Relaxed structures from a DFT study of an interstitial O2 molecule in amorphous In-Ga-Zn oxide (In:Ga:Zn = 2:1:2)

They can include metastable forms and reference structures, such as a clean host or a free molecule. Learned potentials proposed many of the starting structures, and made any amorphous part.

A periodic cell (Ga14In28O93Zn28, net moment 2 μB), relaxed in r2SCAN:
163
Lattice="12.817 0 0 0 12.817 0 0 0 12.817" pbc="T T T"
Zn 6.191 0.676 0.011
In 3.492 1.734 0.147
O 2.201 5.957 0.105
Ga 3.262 7.496 0.089
Zn 8.419 7.933 0.093
Ga 0.669 12.734 0.138
O 2.361 9.051 0.152
O 5.867 8.974 0.397
Zn 10.645 10.937 0.641
O 7.023 11.789 0.622
O 8.866 9.662 0.754
O 2.332 3.341 0.888
O 7.701 6.3 0.863
O 11.95 9.459 0.892
O 11.901 12.449 0.931
O 2.132 0.449 1.137
O 12.217 2.778 1.168
Zn 11.02 7.771 1.214
O 4.127 11.121 1.301
O 9.162 1.361 1.405
O 5.218 1.777 1.365
Zn 11.029 4.386 1.398
Zn 5.91 7.288 1.429
Ga 5.844 10.511 1.407
O 12.07 6.069 1.451
Zn 11.142 1.177 1.694
Zn 3.007 5.097 1.745
O 3.975 7.087 1.783
Zn 8.26 12.409 1.988
Ga 1.03 2.979 2.072
Ga 2.873 11.991 2.281
Zn 0.072 9.65 2.568
O 9.773 11.228 2.57
Ga 5.564 2.961 2.701
O 9.81 7.918 2.694
Ga 8.868 9.562 2.735
O 1.285 11.177 2.725
O 7.264 3.672 2.825
O 4.447 4.436 2.818
In 8.15 5.641 2.843
O 7.026 10.112 2.77
O 9.895 4.197 2.956
O 1.316 4.664 3.043
O 1.194 8.16 2.973
Zn 3.104 8.28 3.243
In 0.279 6.419 3.272
O 6.462 7.023 3.32
In 8.765 2.257 3.377
O 7.686 0.406 3.63
O 10.698 1.193 3.608
O 1.285 2.014 3.623
O 4.267 9.642 3.933
O 3.255 12.555 3.957
In 4.901 5.837 4.263
In 10.704 11.974 4.279
O 5.337 2.24 4.403
In 6.278 9.068 4.366
O 12.105 10.283 4.353
Zn 12.339 1.703 4.525
Ga 0.84 11.504 4.463
Zn 10.198 7.653 4.607
In 3.375 1.653 4.748
O 3.286 6.959 4.741
O 8.689 9.206 4.698
Zn 1.138 3.831 4.816
O 8.95 6.09 4.774
O 11.75 6.114 4.794
In 10.307 4.453 5.044
Ga 7.424 12.299 5.191
O 12.543 12.76 5.231
O 8.737 2.944 5.447
In 3.854 11.084 5.438
O 12.155 3.362 5.456
O 6.145 10.986 5.542
Zn 6.659 3.132 5.595
O 6.311 5.125 5.59
O 2.674 3.311 5.737
O 9.206 11.917 5.735
O 1.727 10.711 5.829
Zn 7.575 6.711 5.911
O 6.182 8.02 6.131
O 3.811 0.283 6.424
O 10.964 8.24 6.371
O 7.216 0.785 6.498
In 0.031 9.519 6.46
In 9.579 9.93 6.502
O 0.968 7.664 6.563
In 3.07 7.597 6.727
In 12.15 6.407 6.901
O 3.86 9.614 7.107
In 9.002 1.55 7.182
O 11.024 1.596 7.203
O 10.668 4.758 7.194
O 11.38 10.878 7.224
Zn 12.034 12.732 7.248
O 3.855 5.767 7.334
O 5.86 3.108 7.42
In 5.438 1.014 7.527
Ga 11.922 3.216 7.473
O 0.573 4.524 7.52
In 5.982 9.66 7.478
In 2.666 4.082 7.668
In 5.865 5.234 7.673
Zn 2.49 0.657 7.798
O 7.833 6.246 7.85
O 8.109 9.851 7.969
O 0.664 0.715 8.192
O 5.769 11.677 8.296
O 3.372 2.292 8.452
In 9.154 4.8 8.63
O 8.535 2.894 8.746
O 0.637 9.693 8.772
In 2.794 9.988 8.945
O 2.76 7.841 8.967
O 12.309 6.47 9.088
O 6.069 8.277 9.085
Zn 11.502 10.186 9.127
Zn 7.642 11.476 9.051
O 8.871 0.144 9.206
In 8.189 8.015 9.25
O 2.821 12.089 9.254
O 11.95 3.39 9.395
O 10.25 8.757 9.409
Ga 0.344 4.826 9.533
Zn 0.913 7.835 9.509
O 5.823 1.237 9.607
O 5.275 5.031 9.631
O 2.212 4.957 9.707
In 4.788 3.042 9.803
Zn 3.793 6.348 9.831
O 11.682 11.931 9.919
Zn 7.718 1.647 9.97
In 0.864 12.564 10.041
O 9.196 6.057 10.249
In 4.906 12.118 10.201
In 10.984 7.28 10.607
Ga 10.159 12.688 10.562
O 4.045 10.184 10.693
O 6.774 11.083 10.783
In 5.65 8.835 11.06
O 7.831 8.72 11.244
O 10.377 1.488 11.448
O 0.106 7.802 11.364
In 12.026 2.754 11.489
O 3.705 3.125 11.488
O 0.18 4.61 11.493
O 4.395 7.198 11.501
O 0.651 1.208 11.576
Zn 2.283 4.36 11.719
O 9.591 11.516 11.848
O 7.477 1.785 11.859
O 6.601 4.439 11.936
O 1.248 11.311 11.863
O 4.458 0.121 12.016
Ga 8.005 10.607 12.099
Zn 8.923 5.482 12.182
Zn 0.581 9.437 12.386
Zn 3.196 10.733 12.394
O 10.173 7.018 12.482
Ga 9.065 2.202 12.594
O 9.874 3.877 12.643
Zn 0.311 6.251 12.629
O 5.755 4.609 12.781

A periodic cell (Ga14In28O93Zn28, net moment 2 μB), relaxed in HSE06:
163
Lattice="12.817 0 0 0 12.817 0 0 0 12.817" pbc="T T T"
Zn 6.213 0.696 0.005
O 2.2 5.938 0.099
Ga 3.266 7.469 0.082
Zn 8.411 7.94 0.088
O 2.355 9.015 0.145
Ga 0.682 12.72 0.135
In 3.503 1.725 0.166
O 5.863 8.98 0.395
O 7.024 11.799 0.636
Zn 10.656 10.936 0.651
O 8.852 9.664 0.757
O 2.345 3.322 0.916
O 7.71 6.301 0.873
O 11.963 9.457 0.9
O 11.922 12.448 0.939
O 2.148 0.429 1.128
O 12.223 2.779 1.176
Zn 11.01 7.776 1.195
O 4.129 11.123 1.302
O 9.162 1.377 1.402
O 5.232 1.807 1.353
Zn 11.023 4.37 1.39
O 12.059 6.067 1.431
Zn 5.908 7.304 1.442
Ga 5.849 10.518 1.401
Zn 11.145 1.178 1.679
Zn 3.002 5.083 1.753
O 3.97 7.083 1.782
Zn 8.267 12.419 1.998
Ga 1.025 2.981 2.079
Ga 2.886 11.994 2.296
Zn 0.096 9.647 2.573
O 9.771 11.225 2.566
Ga 5.558 2.97 2.704
O 9.826 7.936 2.688
Ga 8.867 9.561 2.737
O 1.307 11.174 2.744
O 4.456 4.45 2.83
In 8.136 5.631 2.843
O 7.019 10.098 2.768
O 7.26 3.67 2.872
O 9.887 4.201 2.959
O 1.3 4.673 3.045
O 1.181 8.136 3.003
In 0.245 6.409 3.246
O 6.462 7.025 3.324
Zn 3.096 8.272 3.261
In 8.779 2.257 3.374
O 7.701 0.417 3.644
O 10.694 1.179 3.595
O 1.269 2.022 3.628
O 4.259 9.652 3.946
O 3.261 12.568 3.971
In 4.905 5.858 4.252
In 10.717 11.965 4.257
O 5.323 2.232 4.389
In 6.265 9.089 4.369
O 12.115 10.289 4.353
Zn 12.324 1.703 4.518
Ga 0.839 11.504 4.47
Zn 10.181 7.654 4.602
O 8.697 9.198 4.694
In 3.386 1.648 4.786
Zn 1.13 3.818 4.808
O 8.934 6.088 4.766
O 11.751 6.116 4.792
O 3.319 6.978 4.774
In 10.302 4.471 5.035
Ga 7.458 12.286 5.192
O 12.536 12.758 5.219
O 8.743 2.955 5.436
O 12.133 3.368 5.448
In 3.853 11.087 5.444
Zn 6.657 3.156 5.54
O 6.147 11.002 5.538
O 6.282 5.141 5.595
O 2.656 3.297 5.745
O 9.231 11.865 5.691
O 1.727 10.713 5.829
Zn 7.554 6.706 5.918
O 6.203 8.059 6.125
O 3.833 0.283 6.446
O 10.976 8.242 6.364
O 7.283 0.728 6.538
In 0.039 9.527 6.459
In 9.588 9.918 6.493
O 0.972 7.682 6.597
In 3.075 7.603 6.747
In 12.153 6.421 6.889
O 3.869 9.621 7.114
In 9.006 1.616 7.182
O 11.02 1.611 7.206
O 10.654 4.776 7.189
O 11.388 10.865 7.221
Zn 12.032 12.738 7.231
O 5.879 3.064 7.355
O 3.852 5.772 7.359
In 5.489 0.985 7.509
Ga 11.906 3.242 7.451
O 0.561 4.549 7.495
In 5.993 9.674 7.476
In 2.644 4.105 7.656
In 5.848 5.165 7.668
Zn 2.516 0.659 7.846
O 7.789 6.235 7.859
O 8.123 9.856 7.957
O 0.678 0.635 8.203
O 5.78 11.672 8.31
O 3.333 2.333 8.445
In 9.136 4.829 8.613
O 8.538 2.925 8.747
O 0.658 9.713 8.792
O 2.769 7.854 8.966
In 2.817 9.988 8.951
O 12.303 6.472 9.076
O 6.084 8.313 9.089
Zn 11.503 10.188 9.118
Zn 7.66 11.481 9.053
O 8.877 0.157 9.239
In 8.183 8.034 9.252
O 2.841 12.076 9.284
O 11.982 3.378 9.368
O 10.241 8.756 9.404
Ga 0.337 4.834 9.518
Zn 0.911 7.843 9.489
O 5.812 1.246 9.583
O 5.255 4.965 9.613
O 2.194 4.968 9.698
In 4.729 3.001 9.818
Zn 3.799 6.333 9.814
Zn 7.712 1.656 9.961
O 11.673 11.911 9.955
In 0.861 12.508 10.041
O 9.202 6.069 10.228
In 4.924 12.111 10.214
In 10.981 7.29 10.586
Ga 10.159 12.691 10.585
O 4.063 10.183 10.703
O 6.792 11.101 10.791
In 5.651 8.829 11.063
O 7.819 8.724 11.24
In 12.061 2.717 11.434
O 0.094 7.786 11.351
O 10.396 1.499 11.458
O 3.648 3.084 11.485
O 0.17 4.581 11.478
O 4.395 7.197 11.488
O 0.65 1.171 11.558
Zn 2.262 4.346 11.713
O 7.494 1.808 11.85
O 1.251 11.292 11.868
O 9.589 11.53 11.875
O 4.495 0.161 12.001
O 6.498 4.442 11.997
Ga 8.007 10.618 12.111
Zn 8.942 5.5 12.173
Zn 0.578 9.414 12.381
Zn 3.189 10.69 12.405
O 10.168 7.045 12.454
Ga 9.075 2.217 12.591
Zn 0.31 6.231 12.61
O 9.848 3.892 12.655
O 5.662 4.666 12.812

A periodic cell (Ga14In28O93Zn28, charge -1, net moment 1 μB), relaxed in r2SCAN:
163
Lattice="12.817 0 0 0 12.817 0 0 0 12.817" pbc="T T T"
Zn 6.194 0.672 0.04
O 2.206 5.99 0.108
Ga 3.252 7.544 0.127
Zn 8.393 7.869 0.139
In 3.506 1.776 0.161
O 2.373 9.109 0.189
Ga 0.681 12.774 0.171
O 5.846 8.994 0.434
O 7.04 11.785 0.648
Zn 10.658 10.95 0.669
O 8.858 9.618 0.788
O 2.329 3.38 0.906
O 11.93 9.451 0.885
O 7.611 6.303 0.953
O 11.915 12.469 0.962
O 2.151 0.486 1.168
O 12.231 2.807 1.238
Zn 10.994 7.753 1.203
O 4.154 11.181 1.33
O 9.192 1.371 1.435
O 5.21 1.777 1.407
Zn 11.008 4.408 1.406
Ga 5.857 10.523 1.443
O 12.078 6.075 1.477
Zn 5.894 7.286 1.464
Zn 11.174 1.202 1.739
Zn 3.02 5.138 1.755
O 3.957 7.117 1.808
Zn 8.28 12.42 2.001
Ga 1.044 3.026 2.118
Ga 2.86 11.995 2.294
Zn 0.018 9.661 2.583
O 9.789 11.242 2.592
O 9.868 7.974 2.732
O 1.269 11.156 2.677
Ga 5.525 2.967 2.752
Ga 8.879 9.577 2.762
O 7.037 10.133 2.81
O 7.233 3.641 2.893
O 4.433 4.464 2.86
In 8.07 5.616 2.889
O 1.17 8.181 2.936
O 9.864 4.209 2.961
O 1.348 4.698 3.112
Zn 3.078 8.373 3.216
In 0.279 6.441 3.306
In 8.777 2.254 3.387
O 6.407 7.055 3.385
O 7.671 0.408 3.638
O 10.718 1.193 3.651
O 1.303 2.049 3.656
O 4.266 9.717 3.922
O 3.035 12.518 4.043
In 4.822 5.875 4.336
In 10.75 11.978 4.305
In 6.257 9.07 4.383
O 12.131 10.306 4.367
Ga 0.951 11.55 4.442
O 5.272 2.247 4.455
Zn 12.349 1.732 4.59
Zn 10.197 7.671 4.632
O 3.231 7.072 4.693
O 8.694 9.243 4.731
In 3.319 1.636 4.799
O 8.938 6.11 4.776
O 11.73 6.15 4.814
Zn 1.162 3.86 4.886
In 10.295 4.473 5.057
Ga 7.409 12.303 5.199
O 12.62 12.768 5.224
O 8.763 2.922 5.441
O 12.146 3.42 5.449
O 6.317 5.12 5.536
In 3.867 11.093 5.498
Zn 6.697 3.139 5.601
O 6.15 10.979 5.564
O 1.738 10.668 5.824
O 9.22 11.98 5.765
O 2.53 3.144 5.934
Zn 7.56 6.715 5.914
O 6.155 8.016 6.153
O 10.945 8.265 6.404
In 0.017 9.532 6.423
O 3.854 0.286 6.463
O 7.2 0.794 6.494
In 9.584 9.964 6.532
O 0.924 7.669 6.576
In 3.02 7.609 6.711
In 12.109 6.405 6.938
O 3.8 5.697 6.984
In 9.076 1.43 7.1
O 11.106 1.581 7.122
O 3.865 9.612 7.132
O 10.62 4.766 7.221
O 11.406 10.911 7.227
Zn 12.139 12.742 7.245
O 6.054 3.174 7.481
Ga 11.892 3.245 7.49
In 5.989 9.647 7.514
In 5.456 1.116 7.569
O 0.559 4.54 7.553
In 5.786 5.29 7.605
In 2.706 4.1 7.792
O 7.761 6.213 7.845
Zn 2.558 0.747 7.869
O 8.117 9.82 7.986
O 0.722 0.748 8.232
O 5.791 11.659 8.323
O 3.561 2.319 8.515
In 9.007 4.716 8.648
O 8.79 2.724 8.702
O 0.663 9.718 8.785
O 2.743 7.842 8.941
In 2.802 10.012 8.959
O 12.304 6.502 9.111
O 6.089 8.276 9.121
Zn 11.537 10.209 9.134
Zn 7.643 11.439 9.096
O 8.918 0.048 9.219
In 8.214 7.984 9.273
O 2.848 12.117 9.283
O 11.944 3.381 9.419
O 4.928 5.101 9.435
Zn 0.889 7.863 9.504
O 10.266 8.824 9.47
O 5.906 1.228 9.635
Ga 0.296 4.84 9.553
O 2.152 4.991 9.739
In 5.002 3.111 9.932
Zn 3.685 6.44 9.946
Zn 7.818 1.636 9.958
O 11.732 11.933 9.961
O 9.274 6.13 10.125
In 0.895 12.604 10.081
In 4.931 12.139 10.21
O 7.167 4.041 10.367
In 10.984 7.313 10.636
Ga 10.181 12.645 10.589
O 4.045 10.197 10.706
O 6.768 11.032 10.83
In 5.674 8.867 11.088
O 7.848 8.682 11.282
O 0.112 7.827 11.391
O 10.407 1.436 11.478
In 11.989 2.782 11.518
O 3.792 3.204 11.545
O 0.171 4.623 11.522
O 4.389 7.253 11.547
O 0.665 1.256 11.614
O 7.138 4.552 11.59
Zn 2.292 4.371 11.728
O 7.544 1.649 11.868
O 1.268 11.351 11.898
O 9.609 11.477 11.88
O 4.455 0.145 12.025
Zn 8.881 5.415 12.069
Ga 8.022 10.568 12.137
Zn 0.591 9.468 12.415
Zn 3.219 10.784 12.409
O 10.131 6.929 12.498
Ga 9.092 2.179 12.602
O 9.959 3.838 12.605
Zn 0.31 6.259 12.648

A periodic cell (Ga14In28O93Zn28, charge -1, net moment 1 μB), relaxed in HSE06:
163
Lattice="12.817 0 0 0 12.817 0 0 0 12.817" pbc="T T T"
Zn 6.215 0.685 0.034
O 2.208 5.97 0.098
Ga 3.255 7.519 0.119
Zn 8.388 7.874 0.132
In 3.52 1.768 0.178
O 2.356 9.069 0.183
Ga 0.693 12.763 0.165
O 5.848 8.999 0.429
Zn 10.67 10.949 0.683
O 7.042 11.792 0.664
O 8.845 9.616 0.794
O 2.337 3.356 0.93
O 11.941 9.448 0.892
O 7.62 6.31 0.972
O 11.938 12.466 0.973
O 2.168 0.466 1.156
Zn 10.983 7.756 1.181
O 12.234 2.805 1.257
O 4.152 11.173 1.326
O 9.191 1.385 1.438
O 5.228 1.803 1.393
Zn 11.004 4.391 1.397
Ga 5.861 10.527 1.437
O 12.07 6.073 1.454
Zn 5.895 7.293 1.464
Zn 11.175 1.198 1.729
Zn 3.018 5.117 1.746
O 3.953 7.115 1.805
Zn 8.28 12.426 2.02
Ga 1.041 3.024 2.129
Ga 2.878 12 2.309
Zn 0.048 9.658 2.58
O 9.786 11.238 2.59
Ga 5.526 2.978 2.743
O 9.888 7.988 2.726
O 1.297 11.157 2.705
O 4.459 4.487 2.838
Ga 8.877 9.572 2.765
O 7.03 10.125 2.81
O 7.234 3.645 2.941
In 8.065 5.613 2.891
O 9.86 4.214 2.963
O 1.155 8.16 2.982
O 1.334 4.702 3.115
Zn 3.07 8.359 3.234
In 0.246 6.425 3.276
In 8.79 2.256 3.386
O 6.412 7.07 3.384
O 10.713 1.18 3.643
O 7.687 0.421 3.66
O 1.297 2.053 3.666
O 4.253 9.722 3.938
O 3.088 12.539 4.043
In 4.834 5.904 4.292
In 10.748 11.971 4.29
O 5.254 2.255 4.434
In 6.24 9.093 4.384
O 12.135 10.312 4.365
Ga 0.925 11.536 4.454
Zn 12.339 1.727 4.575
Zn 10.183 7.67 4.628
O 3.267 7.081 4.726
O 8.706 9.23 4.726
In 3.328 1.635 4.829
O 8.925 6.106 4.77
O 11.737 6.145 4.813
Zn 1.151 3.849 4.886
In 10.294 4.489 5.046
Ga 7.436 12.292 5.21
O 12.602 12.766 5.218
O 8.763 2.941 5.429
O 12.125 3.415 5.445
Zn 6.683 3.179 5.536
O 6.278 5.15 5.533
In 3.863 11.1 5.501
O 6.147 10.996 5.562
O 9.237 11.924 5.728
O 1.735 10.678 5.828
O 2.531 3.151 5.93
Zn 7.54 6.717 5.916
O 6.177 8.06 6.147
O 10.957 8.263 6.395
In 0.019 9.535 6.421
O 3.867 0.293 6.483
O 7.251 0.742 6.541
In 9.588 9.949 6.525
O 0.927 7.688 6.612
In 3.022 7.614 6.728
In 12.113 6.415 6.927
O 3.782 5.713 7.039
In 9.065 1.516 7.099
O 11.088 1.594 7.137
O 3.866 9.62 7.138
O 10.611 4.78 7.211
O 11.412 10.894 7.226
Zn 12.126 12.748 7.235
O 6.054 3.148 7.407
Ga 11.878 3.264 7.471
O 0.548 4.55 7.533
In 5.994 9.662 7.513
In 5.485 1.109 7.555
In 5.767 5.243 7.595
In 2.689 4.106 7.785
O 7.723 6.199 7.844
Zn 2.577 0.747 7.914
O 8.128 9.823 7.978
O 0.73 0.686 8.241
O 5.794 11.653 8.343
O 3.546 2.348 8.516
In 8.998 4.745 8.63
O 8.768 2.765 8.71
O 0.683 9.734 8.815
O 2.75 7.854 8.948
In 2.819 10.012 8.967
O 12.297 6.498 9.1
O 6.102 8.31 9.126
Zn 11.539 10.207 9.129
Zn 7.653 11.442 9.101
O 8.919 0.056 9.26
In 8.206 8.002 9.279
O 2.858 12.105 9.31
O 11.961 3.375 9.395
O 4.928 5.064 9.425
Ga 0.293 4.843 9.536
Zn 0.887 7.865 9.488
O 10.26 8.818 9.464
O 5.894 1.243 9.614
O 2.139 4.992 9.728
Zn 3.707 6.435 9.923
Zn 7.812 1.629 9.956
In 4.964 3.092 9.95
O 11.723 11.914 9.99
O 9.263 6.142 10.104
In 0.888 12.557 10.08
In 4.941 12.136 10.222
O 7.134 4.049 10.413
In 10.974 7.312 10.617
Ga 10.181 12.642 10.614
O 4.056 10.199 10.715
O 6.777 11.041 10.844
In 5.677 8.87 11.091
O 7.839 8.688 11.28
O 0.092 7.806 11.378
O 10.425 1.438 11.494
In 12.012 2.751 11.466
O 0.167 4.591 11.506
O 4.391 7.259 11.537
O 0.659 1.224 11.596
O 3.763 3.181 11.551
O 7.109 4.584 11.599
Zn 2.279 4.357 11.713
O 7.564 1.662 11.867
O 1.267 11.333 11.902
O 9.61 11.481 11.907
O 4.49 0.183 12.011
Zn 8.878 5.416 12.062
Ga 8.024 10.575 12.151
Zn 0.581 9.446 12.401
Zn 3.206 10.736 12.42
O 10.122 6.942 12.47
Ga 9.104 2.189 12.604
O 9.943 3.848 12.606
Zn 0.311 6.236 12.627

A periodic cell (Ga14In28O93Zn28, charge -2), relaxed in r2SCAN:
163
Lattice="12.817 0 0 0 12.817 0 0 0 12.817" pbc="T T T"
O 2.212 5.992 0.109
Ga 3.241 7.562 0.128
Zn 8.384 7.841 0.096
In 3.52 1.77 0.166
O 2.35 9.124 0.18
Ga 0.656 12.809 0.184
O 5.819 8.975 0.418
Zn 10.652 10.958 0.639
O 7.026 11.729 0.654
O 8.852 9.591 0.761
O 2.364 3.368 0.94
O 7.588 6.309 0.937
O 11.921 9.457 0.894
O 11.884 12.492 0.964
O 2.143 0.492 1.179
Zn 10.976 7.754 1.206
O 12.284 2.797 1.335
O 4.131 11.144 1.345
O 9.125 1.506 1.359
O 5.259 1.781 1.368
Zn 11.081 4.408 1.446
Ga 5.838 10.495 1.438
O 12.107 6.113 1.49
Zn 5.887 7.28 1.459
Zn 11.09 1.259 1.644
Zn 3.018 5.143 1.751
O 3.943 7.131 1.814
Zn 8.28 12.518 1.907
Ga 1.095 2.999 2.169
Ga 2.868 12.008 2.311
O 9.742 11.27 2.537
Zn 0.031 9.665 2.571
Ga 5.554 2.974 2.726
O 9.819 7.957 2.722
Ga 8.855 9.588 2.725
O 1.274 11.182 2.722
O 4.451 4.467 2.824
O 7.009 10.079 2.8
O 7.239 3.699 2.882
In 8.107 5.668 2.868
O 9.877 4.264 2.962
O 1.167 8.198 2.997
O 1.369 4.698 3.135
Zn 3.077 8.344 3.25
In 8.771 2.302 3.347
In 0.293 6.437 3.328
O 6.403 7.058 3.388
O 7.677 0.425 3.592
O 10.693 1.211 3.591
O 1.339 2.037 3.721
O 4.238 9.689 3.971
O 3.217 12.556 4.005
In 4.845 5.85 4.314
O 12.073 10.312 4.35
In 10.685 12.007 4.253
O 5.301 2.29 4.447
In 6.236 9.069 4.392
Ga 0.835 11.51 4.462
Zn 12.307 1.75 4.565
Zn 10.189 7.706 4.634
O 3.24 7.019 4.719
O 8.734 9.303 4.715
In 3.349 1.659 4.803
O 8.932 6.137 4.787
O 11.717 6.18 4.819
Zn 1.166 3.862 4.924
In 10.28 4.491 5.069
Ga 7.36 12.345 5.157
O 12.551 12.78 5.204
O 8.77 2.918 5.411
O 12.141 3.444 5.424
O 6.138 10.998 5.543
In 3.848 11.123 5.498
Zn 6.724 3.146 5.631
O 6.297 5.129 5.576
O 1.699 10.708 5.839
O 9.19 12.049 5.764
O 2.621 3.232 5.907
Zn 7.555 6.706 5.933
O 6.172 8.03 6.164
O 7.143 0.847 6.441
O 10.94 8.287 6.417
O 3.831 0.32 6.486
In 0 9.534 6.486
In 9.574 10.004 6.532
O 0.916 7.671 6.577
In 3.011 7.617 6.721
In 12.089 6.41 6.945
In 9.092 1.34 7.04
O 11.125 1.593 7.064
O 3.798 5.744 7.119
O 3.84 9.629 7.128
O 10.602 4.78 7.232
O 11.386 10.935 7.241
Zn 12.142 12.761 7.242
O 6.106 3.218 7.537
Ga 11.857 3.259 7.499
O 0.558 4.529 7.546
In 5.973 9.659 7.515
In 5.436 1.176 7.584
In 5.789 5.324 7.653
In 2.709 4.094 7.806
Zn 2.567 0.786 7.92
O 7.782 6.21 7.863
O 8.108 9.812 7.977
O 0.719 0.776 8.236
O 5.777 11.65 8.316
O 3.61 2.353 8.538
O 8.866 2.658 8.6
In 8.948 4.644 8.693
O 0.627 9.725 8.782
O 2.724 7.869 8.956
In 2.776 10.033 8.961
O 8.935 0.003 9.12
O 12.312 6.499 9.116
O 6.067 8.269 9.103
Zn 7.626 11.441 9.102
Zn 11.485 10.242 9.168
In 8.2 7.969 9.258
O 2.812 12.133 9.303
O 11.937 3.4 9.419
O 5.057 5.167 9.543
Zn 0.876 7.873 9.521
O 10.262 8.799 9.457
O 5.875 1.208 9.634
Ga 0.313 4.836 9.552
O 2.175 5.001 9.729
Zn 7.813 1.659 9.912
Zn 3.699 6.447 9.92
In 5.136 3.172 10.009
O 11.695 11.969 9.967
O 9.255 6.082 10.146
In 0.851 12.642 10.096
In 4.919 12.145 10.202
O 7.315 3.657 10.49
In 10.968 7.288 10.63
Ga 10.114 12.69 10.585
O 4.023 10.205 10.698
O 6.74 10.992 10.821
In 5.66 8.87 11.072
O 7.835 8.661 11.256
O 10.332 1.496 11.416
O 0.091 7.836 11.394
In 11.921 2.826 11.534
O 3.794 3.188 11.535
O 0.219 4.625 11.512
O 4.363 7.271 11.541
O 0.621 1.289 11.632
Zn 2.304 4.365 11.722
O 7.696 1.131 11.784
O 9.626 11.416 11.824
O 7.665 3.86 11.918
O 1.237 11.376 11.911
O 4.405 0.093 12.042
Zn 8.95 5.332 12.056
Ga 8.015 10.57 12.127
Zn 0.571 9.485 12.404
Zn 3.204 10.815 12.404
Ga 8.922 2.326 12.468
O 10.131 6.911 12.497
O 10.205 3.826 12.606
Zn 0.315 6.257 12.642
Zn 6.186 0.617 12.806

A periodic cell (Ga14In28O93Zn28, charge -2), relaxed in HSE06:
163
Lattice="12.817 0 0 0 12.817 0 0 0 12.817" pbc="T T T"
O 2.217 5.975 0.096
Ga 3.246 7.542 0.115
Zn 8.38 7.828 0.086
In 3.53 1.763 0.192
O 2.337 9.09 0.164
Ga 0.66 12.807 0.176
O 5.814 8.981 0.412
Zn 10.659 10.957 0.647
O 7.029 11.732 0.671
O 8.838 9.58 0.762
O 11.928 9.453 0.899
O 2.377 3.348 0.978
O 7.583 6.316 0.965
O 11.898 12.491 0.969
O 2.153 0.471 1.167
Zn 10.966 7.751 1.183
O 4.127 11.142 1.338
O 9.13 1.515 1.37
O 5.276 1.809 1.358
O 12.29 2.796 1.399
Zn 11.086 4.388 1.441
Ga 5.838 10.496 1.432
O 12.105 6.107 1.467
Zn 5.886 7.289 1.464
Zn 11.098 1.253 1.649
Zn 3.024 5.131 1.743
O 3.935 7.132 1.808
Zn 8.279 12.519 1.93
Ga 1.103 3.006 2.199
Ga 2.877 12.007 2.325
O 9.738 11.264 2.537
Zn 0.047 9.666 2.575
Ga 5.556 2.986 2.723
O 9.837 7.968 2.713
Ga 8.854 9.58 2.725
O 4.481 4.494 2.809
O 7.002 10.063 2.798
O 1.291 11.184 2.75
O 7.24 3.697 2.941
In 8.097 5.662 2.872
O 9.869 4.268 2.957
O 1.151 8.179 3.025
O 1.367 4.707 3.156
In 0.266 6.425 3.297
Zn 3.065 8.333 3.264
In 8.783 2.299 3.354
O 6.402 7.076 3.395
O 7.688 0.435 3.615
O 10.685 1.196 3.594
O 1.351 2.039 3.744
O 4.218 9.7 3.98
O 3.26 12.571 4.003
In 10.675 11.999 4.25
In 4.856 5.876 4.286
O 12.067 10.321 4.348
O 5.279 2.299 4.431
In 6.205 9.092 4.389
Zn 12.307 1.743 4.546
Ga 0.811 11.503 4.475
Zn 10.181 7.71 4.628
O 8.759 9.298 4.712
In 3.352 1.659 4.825
O 8.925 6.135 4.777
O 11.727 6.173 4.813
O 3.278 7.035 4.751
Zn 1.161 3.858 4.942
In 10.283 4.503 5.049
Ga 7.38 12.34 5.174
O 12.533 12.778 5.204
O 8.777 2.933 5.407
O 12.126 3.434 5.421
O 6.13 11.012 5.539
In 3.841 11.133 5.5
Zn 6.717 3.183 5.572
O 6.272 5.163 5.575
O 9.2 12.016 5.748
O 1.692 10.717 5.843
O 2.622 3.228 5.92
Zn 7.541 6.719 5.926
O 6.196 8.078 6.156
O 10.958 8.287 6.413
O 3.837 0.328 6.502
O 7.171 0.811 6.48
In 0.007 9.538 6.496
In 9.579 9.996 6.525
O 0.926 7.686 6.6
In 3.017 7.624 6.738
In 12.1 6.424 6.927
In 9.075 1.4 7.058
O 11.101 1.605 7.089
O 3.84 9.638 7.131
O 10.61 4.8 7.205
O 3.795 5.762 7.169
O 11.388 10.921 7.238
Zn 12.127 12.77 7.236
O 6.096 3.203 7.456
Ga 11.855 3.273 7.471
O 0.56 4.536 7.525
In 5.977 9.674 7.515
In 5.445 1.193 7.572
In 5.784 5.282 7.647
In 2.713 4.1 7.806
O 7.759 6.213 7.86
Zn 2.58 0.79 7.961
O 8.119 9.819 7.971
O 0.723 0.736 8.245
O 5.773 11.638 8.337
O 3.608 2.375 8.547
O 8.829 2.715 8.608
In 8.977 4.687 8.638
O 0.64 9.733 8.788
O 2.732 7.884 8.961
In 2.789 10.037 8.965
O 8.924 0.027 9.141
O 12.308 6.498 9.098
O 6.075 8.297 9.104
Zn 7.627 11.449 9.104
Zn 11.482 10.238 9.158
In 8.19 7.987 9.258
O 2.811 12.124 9.328
O 11.939 3.411 9.388
Ga 0.312 4.842 9.527
O 5.058 5.124 9.53
Zn 0.876 7.876 9.504
O 10.251 8.791 9.455
O 5.863 1.219 9.616
O 2.167 5.004 9.715
Zn 7.799 1.679 9.925
Zn 3.723 6.444 9.896
O 11.682 11.955 9.978
In 5.106 3.152 10.052
O 9.263 6.073 10.12
In 0.835 12.617 10.097
In 4.925 12.144 10.211
O 7.259 3.635 10.57
In 10.963 7.286 10.609
Ga 10.102 12.682 10.594
O 4.03 10.21 10.703
O 6.747 10.99 10.834
In 5.662 8.877 11.072
O 7.823 8.649 11.251
O 10.339 1.488 11.413
O 0.073 7.822 11.379
In 11.914 2.813 11.473
O 3.756 3.163 11.548
O 0.216 4.601 11.489
O 4.369 7.275 11.527
O 0.595 1.273 11.617
Zn 2.285 4.353 11.705
O 7.72 1.119 11.789
O 9.625 11.41 11.835
O 7.685 3.832 11.944
O 1.23 11.368 11.909
O 4.436 0.13 12.029
Zn 8.983 5.302 12.016
Ga 8.015 10.569 12.14
Zn 0.561 9.469 12.396
Zn 3.188 10.778 12.409
Ga 8.937 2.313 12.474
O 10.125 6.906 12.469
O 10.234 3.807 12.587
Zn 0.318 6.239 12.618
Zn 6.203 0.621 12.804
